Relaxed structures from a DFT study of the asymmetric 46.4° grain boundary (12 -11 5)/(16 -3 -5) (Σ29) in L12 Al3Sc

They can include metastable forms and reference structures, such as a clean host or a free molecule. Learned potentials proposed many of the starting structures, and made any amorphous part.

A form of the boundary (399 Al and 133 Sc atoms), relaxed in r2SCAN:
532
Lattice="12.2598 0 0.0071 -5.4488 23.1975 -0.0183 5.6651 -5.5317 32.7889" pbc="T T T"
Al 3.406 11.599 0
Al 4.099 2.068 0.1
Sc 1.346 13.654 0.153
Al -0.701 15.687 0.194
Al 2.083 4.095 0.255
Sc -2.74 17.722 0.273
Al 0.035 6.131 0.417
Al 7.463 19.747 0.408
Al 10.229 8.173 0.539
Al 8.184 10.194 0.608
Sc 5.444 21.782 0.623
Al 6.128 12.204 0.687
Al 8.857 0.625 0.764
Sc 6.821 2.681 0.874
Al 4.049 14.285 0.854
Al 4.799 4.739 0.973
Al 2.014 16.328 0.973
Sc 2.758 6.773 1.1
Al -0.018 18.355 1.051
Al -2.045 20.397 1.135
Al 0.709 8.824 1.249
Al -4.078 22.467 1.288
Sc -1.352 10.854 1.387
Al 8.845 12.859 1.41
Sc 6.772 14.871 1.441
Al 11.602 1.278 1.471
Al 9.545 3.309 1.621
Al 4.727 16.937 1.704
Al 7.506 5.348 1.756
Al 5.482 7.395 1.83
Al 3.436 9.45 1.924
Sc 2.695 18.986 1.853
Al 0.684 21.047 1.933
Sc 4.095 -0.092 1.979
Al 1.35 11.521 2.095
Al 2.057 1.929 2.176
Al -0.702 13.528 2.208
Al -2.751 15.557 2.22
Sc 0.036 3.968 2.316
Al 7.431 17.57 2.27
Al 10.245 5.989 2.451
Al 5.415 19.588 2.52
Sc 8.208 8.014 2.604
Al 6.153 10.061 2.631
Al 3.412 21.65 2.705
Al 6.834 0.529 2.789
Sc 4.062 12.139 2.761
Al 4.772 2.622 2.891
Al 1.992 14.195 2.98
Sc -0.055 16.207 2.973
Al 2.759 4.623 3.052
Al -2.031 18.26 3.078
Sc -4.1 20.277 3.071
Al 0.752 6.656 3.161
Al -1.322 8.704 3.317
Al 8.869 10.693 3.405
Al 6.792 12.693 3.443
Al 6.186 22.328 3.382
Sc 9.56 1.123 3.516
Al 4.744 14.795 3.616
Al 7.498 3.205 3.732
Sc 5.464 5.243 3.81
Al 2.64 16.84 3.823
Al 3.481 7.32 3.865
Al 0.612 18.897 3.888
Al -1.369 20.938 3.886
Sc 1.394 9.368 3.964
Al 7.431 15.385 4.005
Al 2.122 -0.252 4.078
Al 12.309 1.772 4.245
Al -0.671 11.403 4.218
Sc 9.487 13.366 4.205
Al 10.205 3.813 4.335
Al 4.781 0.568 4.641
Al 8.203 5.814 4.58
Al 6.218 7.848 4.635
Sc 5.357 17.413 4.603
Al 4.099 10.021 4.676
Al 3.403 19.519 4.672
Al 8.228 17.906 4.846
Sc 1.348 21.593 4.768
Al 1.993 12.099 4.903
Sc 2.742 2.48 4.989
Al 0.806 4.528 5.122
Sc 10.988 6.524 5.104
Al -0.063 14.189 5.11
Al -2.168 16.062 5.062
Al 6.155 20.145 5.106
Al 8.974 8.531 5.428
Sc 6.852 10.436 5.408
Al 7.447 1.097 5.543
Al 4.755 12.621 5.464
Al 4.183 22.112 5.508
Al -3.338 20.299 5.694
Al 0.261 17.025 5.804
Al 5.449 3.025 5.95
Al 3.466 5.216 5.946
Al 1.548 7.256 5.885
Sc 2.728 14.725 5.86
Sc 12.473 -0.539 6.217
Al 10.265 1.528 6.224
Al 7.404 12.97 6.23
Al -0.662 19.764 6.246
Al -0.661 9.195 6.251
Al 9.578 11.137 6.299
Sc 4.286 8.023 6.629
Al 2.028 10.049 6.626
Sc 7.497 15.684 6.629
Al 2.879 17.467 6.562
Al 4.906 -0.745 6.721
Sc 8.231 3.641 6.726
Al 11.062 4.227 6.806
Al 6.167 5.712 6.762
Al 0.598 2.256 6.907
Al -2.309 14.065 6.955
Al 6.948 18.416 6.962
Sc -0.064 12.081 7.114
Al 1.874 19.788 7.096
Al 8.968 6.427 7.219
Al 4.883 10.823 7.411
Al 7.651 -0.68 7.501
Sc -2.528 18.044 7.5
Sc 4.665 19.879 7.486
Al 7.152 8.303 7.636
Al 5.136 14.026 7.625
Al -0.104 6.597 7.739
Al 5.023 16.79 7.832
Sc 2.891 0.82 7.94
Al -2.663 21.141 7.968
Al 2.636 3.68 8.081
Sc 0.19 15.285 8.106
Al 10.316 -0.467 8.283
Al 7.614 11.025 8.297
Sc 2.713 6.514 8.546
Al 0.116 18.142 8.484
Al 10.419 2.374 8.684
Sc 2.881 12.356 8.719
Al 7.755 13.849 8.75
Al 2.815 9.358 8.922
Sc 0.089 21.001 8.87
Al 5.575 0.737 8.968
Sc 5.54 3.649 9.003
Al 10.344 8.034 9.026
Al 2.924 15.227 9.016
Al 10.292 5.1 9.071
Al 10.319 10.853 9.094
Al 7.71 16.767 9.069
Al 7.608 19.647 9.136
Al 13.008 -0.714 9.224
Al 5.449 6.568 9.31
Sc 2.832 18.122 9.429
Al -1.809 13.6 9.502
Al 0.788 2.17 9.592
Sc 5.566 9.401 9.715
Al 2.866 20.987 9.681
Al 0.733 4.952 9.771
Al 5.589 12.28 9.84
Al -1.883 16.552 9.82
Sc 8.279 0.73 9.911
Al 0.709 7.929 10.008
Al 0.691 10.789 10.03
Al 8.248 3.57 10.092
Al -1.956 19.443 10.06
Sc 8.194 6.485 10.24
Sc 5.619 15.173 10.189
Al 3.514 -0.78 10.314
Al 0.844 13.585 10.35
Al 5.589 18.095 10.289
Al 3.524 2.079 10.433
Al 8.295 9.335 10.506
Sc 5.543 20.953 10.637
Al 3.507 4.925 10.705
Al 0.857 16.494 10.695
Al 11 0.604 10.876
Sc 8.302 12.16 10.906
Al 3.519 7.782 11.019
Al 0.814 19.397 11.031
Sc 11.013 3.459 11.231
Al 3.501 10.743 11.18
Al 8.335 15.05 11.196
Al 6.245 -0.867 11.259
Al 6.238 2.018 11.416
Al 10.973 6.377 11.386
Al 3.52 13.579 11.37
Sc 8.319 17.942 11.458
Al 6.224 4.883 11.609
Sc 10.984 9.227 11.581
Al 8.282 20.838 11.594
Al 3.558 16.469 11.678
Sc 1.466 0.51 11.825
Al -1.222 12.07 11.786
Al 6.234 7.75 11.915
Al 3.539 19.351 11.948
Sc -1.186 14.938 12.044
Al 1.477 3.386 12.086
Al 8.966 -0.954 12.188
Al 6.245 10.63 12.181
Sc 1.466 6.261 12.305
Al -1.209 17.83 12.313
Al 8.941 1.929 12.419
Al 6.253 13.493 12.43
Al 1.459 9.152 12.51
Al 8.93 4.815 12.636
Sc -1.249 20.738 12.554
Sc 1.473 12.019 12.74
Al 6.261 16.384 12.696
Al 4.204 0.435 12.785
Al 8.947 7.668 12.875
Al 6.245 19.275 12.91
Sc 4.197 3.313 12.995
Al 1.511 14.879 12.985
Al 8.975 10.529 13.136
Al 11.69 -1.045 13.16
Al 4.199 6.183 13.251
Sc 1.509 17.761 13.258
Al 11.696 1.82 13.425
Al 9 13.411 13.4
Sc 4.192 9.074 13.492
Al 1.487 20.66 13.516
Sc 6.929 0.363 13.75
Al 11.688 4.722 13.658
Al 4.203 11.945 13.731
Al 9.004 16.282 13.663
Al 11.684 7.59 13.871
Al 8.986 19.187 13.898
Al 6.914 3.24 13.962
Sc 4.214 14.814 13.965
Al 2.159 -1.129 14.118
Al -0.557 10.461 14.094
Sc 6.914 6.11 14.207
Al 4.213 17.698 14.231
Al 2.158 1.75 14.348
Al -0.543 13.325 14.333
Al 6.925 8.981 14.458
Sc 4.208 20.586 14.477
Al 2.157 4.633 14.589
Al -0.541 16.205 14.579
Al 9.647 0.272 14.72
Sc 6.939 11.853 14.711
Al 2.153 7.514 14.824
Al -0.548 19.097 14.831
Sc 9.64 3.156 14.944
Al 6.939 14.735 14.951
Al 4.884 -1.211 15.067
Al 2.159 10.383 15.053
Al 9.639 6.032 15.185
Sc 6.936 17.621 15.203
Al 4.879 1.676 15.299
Al 2.172 13.253 15.292
Sc 9.65 8.903 15.431
Al 6.927 20.507 15.438
Al 4.88 4.55 15.537
Al 2.175 16.126 15.537
Sc 12.37 0.193 15.684
Al 9.663 11.772 15.674
Al 4.879 7.428 15.781
Al 2.171 19.013 15.786
Al 12.364 3.073 15.924
Sc 9.667 14.648 15.918
Al 7.607 -1.292 16.028
Al 4.885 10.304 16.03
Sc 12.368 5.949 16.156
Al 9.661 17.532 16.162
Al 7.603 1.597 16.271
Al 4.893 13.175 16.27
Al 0.118 8.822 16.391
Sc -2.607 20.421 16.373
Al 7.602 4.47 16.512
Al 4.892 16.047 16.511
Al 2.834 0.112 16.62
Sc 0.127 11.695 16.626
Al 7.61 7.341 16.752
Al 4.888 18.937 16.754
Sc 2.828 2.996 16.864
Al 0.131 14.572 16.858
Al 10.324 -1.369 16.996
Al 7.616 10.216 17.001
Al 2.832 5.872 17.108
Sc 0.125 17.452 17.098
Al 10.32 1.519 17.245
Al 7.615 13.095 17.245
Al 5.568 -2.862 17.344
Sc 2.845 8.741 17.351
Al 10.323 4.392 17.49
Al 7.616 15.968 17.483
Sc 5.559 0.023 17.579
Al 2.856 11.612 17.597
Al 10.336 7.261 17.729
Al 7.611 18.855 17.715
Al 5.556 2.909 17.831
Sc 2.855 14.489 17.838
Al 13.043 -1.452 17.951
Al 10.342 10.131 17.958
Sc 5.557 5.791 18.071
Al 2.848 17.372 18.062
Al 13.036 1.44 18.203
Al 10.339 13.012 18.193
Sc 8.287 -2.942 18.305
Al 5.57 8.664 18.324
Al 13.038 4.319 18.449
Al 10.337 15.894 18.434
Al 8.282 -0.054 18.551
Sc 5.581 11.535 18.575
Al 13.052 7.183 18.688
Al -1.924 18.773 18.657
Sc 8.281 2.83 18.817
Al 5.581 14.405 18.82
Al 3.509 -1.542 18.884
Al 0.811 10.054 18.911
Sc 5.566 17.282 19.032
Al 3.491 1.362 19.119
Al 8.292 5.7 19.051
Al 0.807 12.923 19.124
Al 11.008 -3.016 19.266
Sc 8.303 8.57 19.29
Al 3.495 4.234 19.382
Al 0.799 15.824 19.357
Sc 10.986 -0.117 19.524
Al 8.296 11.461 19.531
Al 3.52 7.115 19.646
Al 0.805 18.689 19.622
Al 10.984 2.765 19.797
Sc 8.299 14.331 19.787
Al 6.25 -1.631 19.872
Al 3.548 9.977 19.907
Sc 11.022 5.626 20.042
Al 8.291 17.21 19.997
Al 6.234 1.26 20.086
Al 3.565 12.83 20.146
Sc 13.744 -3.094 20.228
Al 11.036 8.492 20.272
Al 6.242 4.152 20.352
Al 3.554 15.716 20.363
Al 13.704 -0.185 20.469
Sc 11.029 11.383 20.477
Al 6.25 7.014 20.601
Al 3.529 18.599 20.594
Sc 13.681 2.706 20.738
Al 11.018 14.259 20.696
Al 8.956 -1.707 20.834
Al 6.261 9.894 20.867
Sc -1.231 17.134 20.95
Al 13.717 5.574 20.996
Al 8.937 1.175 21.104
Al 4.213 -3.194 21.188
Sc 1.511 8.418 21.201
Al 6.271 12.761 21.173
Sc 4.176 -0.297 21.324
Al 8.975 4.065 21.412
Al 1.522 11.268 21.396
Al 6.257 15.626 21.366
Al 6.25 18.512 21.523
Al 4.16 2.594 21.586
Al 8.994 6.901 21.602
Sc 1.482 14.185 21.551
Al 11.681 -1.753 21.751
Al 8.976 9.862 21.763
Sc 4.193 5.484 21.876
Al 1.495 17.04 21.906
Sc 6.952 -3.309 22.145
Al 11.638 1.15 22.087
Al 8.988 12.719 22.077
Al 4.2 8.31 22.276
Al 8.971 15.565 22.349
Al 11.651 4.059 22.432
Al 6.906 -0.451 22.493
Sc 4.301 11.159 22.542
Al 8.981 18.424 22.468
Sc 6.876 2.471 22.593
Al 14.451 -1.799 22.722
Al 4.247 14.074 22.69
Al 11.804 6.855 22.752
Al 11.786 9.715 22.774
Al 6.906 5.364 22.942
Sc 4.216 16.914 22.871
Al 14.378 1.092 22.962
Al 11.762 12.692 23.011
Al 9.629 -3.343 23.101
Sc 6.929 8.244 23.067
Al 11.707 15.475 23.19
Al 14.304 4.045 23.28
Sc 9.663 -0.477 23.353
Al 7.046 11.077 23.472
Al 4.887 -2.002 23.646
Al -0.513 18.359 23.558
Al 4.785 0.877 23.713
Al 2.176 6.791 23.688
Al 2.203 12.544 23.711
Al 9.571 2.417 23.766
Al 2.151 9.611 23.756
Sc 6.955 13.995 23.779
Al 6.92 16.907 23.814
Sc 12.406 -3.357 23.912
Al 9.68 8.286 23.86
Al 4.74 3.795 24.032
Sc 9.614 5.289 24.063
Al 2.076 15.271 24.097
Sc 9.782 11.13 24.236
Al 12.379 -0.498 24.298
Al 4.881 6.619 24.485
Al 2.179 18.112 24.499
Sc 12.305 2.36 24.676
Al 9.859 13.965 24.701
Al 15.158 -3.497 24.814
Sc 9.604 16.825 24.842
Al 7.472 0.855 24.95
Al 12.6 11.048 25.043
Al 5.343 9.341 25.146
Al 7.359 3.618 25.157
Sc 7.83 -2.234 25.296
Sc 15.023 -0.399 25.282
Al 4.844 18.324 25.281
Al 7.612 6.821 25.371
Al 3.527 11.217 25.563
Al 10.621 -2.144 25.686
Sc 12.559 5.563 25.668
Al 5.547 -0.772 25.82
Al 14.804 3.579 25.827
Al 11.897 15.388 25.875
Al 6.329 11.933 26.02
Al 1.433 13.417 25.976
Sc 4.264 14.003 26.056
Al 7.589 18.389 26.061
Al 9.616 0.177 26.22
Sc 4.998 1.96 26.153
Al 10.467 7.596 26.156
Sc 8.209 9.621 26.153
Al 13.157 -2.12 26.536
Al 2.917 6.507 26.483
Al 13.156 8.449 26.531
Al 5.091 4.674 26.552
Al 2.23 16.117 26.558
Sc 0.022 18.183 26.565
Al 9.029 12.429 26.836
Al 7.046 14.62 26.832
Sc 9.767 2.92 26.922
Al 10.947 10.389 26.897
Al 12.234 0.619 26.978
Al 15.833 -2.655 27.088
Al 5.048 16.548 27.239
Al 8.312 -4.468 27.274
Al 7.74 5.024 27.318
Sc 5.643 7.208 27.374
Al 3.521 9.114 27.354
Al 6.34 -2.501 27.676
Al 14.663 1.583 27.72
Al 12.558 3.456 27.672
Sc 1.507 11.121 27.678
Al 11.689 13.117 27.66
Sc 9.753 15.164 27.793
Al 4.267 -0.261 27.936
Al 10.502 5.546 27.879
Sc 11.147 -3.949 28.014
Al 9.092 -1.874 28.11
Al 8.396 7.623 28.106
Al 6.277 9.797 28.147
Al 7.714 17.076 28.141
Sc 7.138 0.231 28.179
Al 4.292 11.83 28.202
Al 2.29 13.832 28.447
Al 0.186 15.873 28.537
Sc 3.008 4.279 28.577
Al 13.166 6.241 28.564
Al 10.373 17.897 28.704
Al 5.064 2.26 28.777
Sc 11.101 8.276 28.818
Al 13.864 -3.293 28.896
Al 11.883 -1.252 28.894
Al 9.014 10.324 28.917
Al 9.855 0.805 28.959
Sc 7.031 12.401 28.972
Al 4.997 14.439 29.05
Al 7.751 2.85 29.166
Al 5.703 4.951 29.339
Sc 2.935 16.521 29.266
Al 6.309 -4.684 29.4
Al 3.626 6.951 29.377
Al 13.817 8.94 29.465
Al 11.743 10.989 29.621
Sc 16.595 -2.632 29.711
Al 14.526 -0.616 29.704
Al 9.736 13.021 29.73
Sc 12.55 1.437 29.809
Al 10.503 3.449 29.802
Al 7.723 15.023 29.891
Sc 8.433 5.505 30.021
Al 5.661 17.115 29.993
Al 9.083 -4.006 30.077
Al 6.342 7.583 30.151
Sc 4.287 9.63 30.178
Al 7.08 -1.944 30.262
Al 2.25 11.656 30.331
Al 5.064 0.074 30.512
Sc 12.459 13.676 30.466
Al 15.247 2.088 30.562
Al 13.197 4.116 30.574
Al 10.438 15.715 30.606
Al 11.145 6.124 30.687
Al 11.811 -3.402 30.849
Sc 8.4 17.737 30.803
Sc 9.8 -1.342 30.929
Al 9.06 8.195 30.858
Al 7.013 10.25 30.952
Al 4.989 12.297 31.026
Al 7.768 0.708 31.078
Al 2.95 14.335 31.161
Sc 5.723 2.774 31.341
Al 0.893 16.366 31.311
Al 3.65 4.785 31.372
Sc 13.847 6.791 31.395
Al 16.573 -4.822 31.494
Al 11.786 8.82 31.533
Al 14.54 -2.752 31.647
Al 12.513 -0.711 31.731
Sc 9.737 10.871 31.682
Al 10.481 1.317 31.809
Al 7.696 12.905 31.809
Al 8.446 3.359 31.928
Sc 5.674 14.963 31.908
Al 3.638 17.02 32.018
Al 6.367 5.44 32.095
Sc 7.051 -4.138 32.159
Al 4.311 7.451 32.174
Al 2.266 9.472 32.243
Al 5.032 -2.103 32.374
Al 12.46 11.513 32.365
Sc 15.235 -0.078 32.509
Al 10.412 13.549 32.527
Al 13.196 1.957 32.588
Sc 11.149 3.99 32.628
Al 8.396 15.576 32.682
Al 11.795 -5.532 32.789
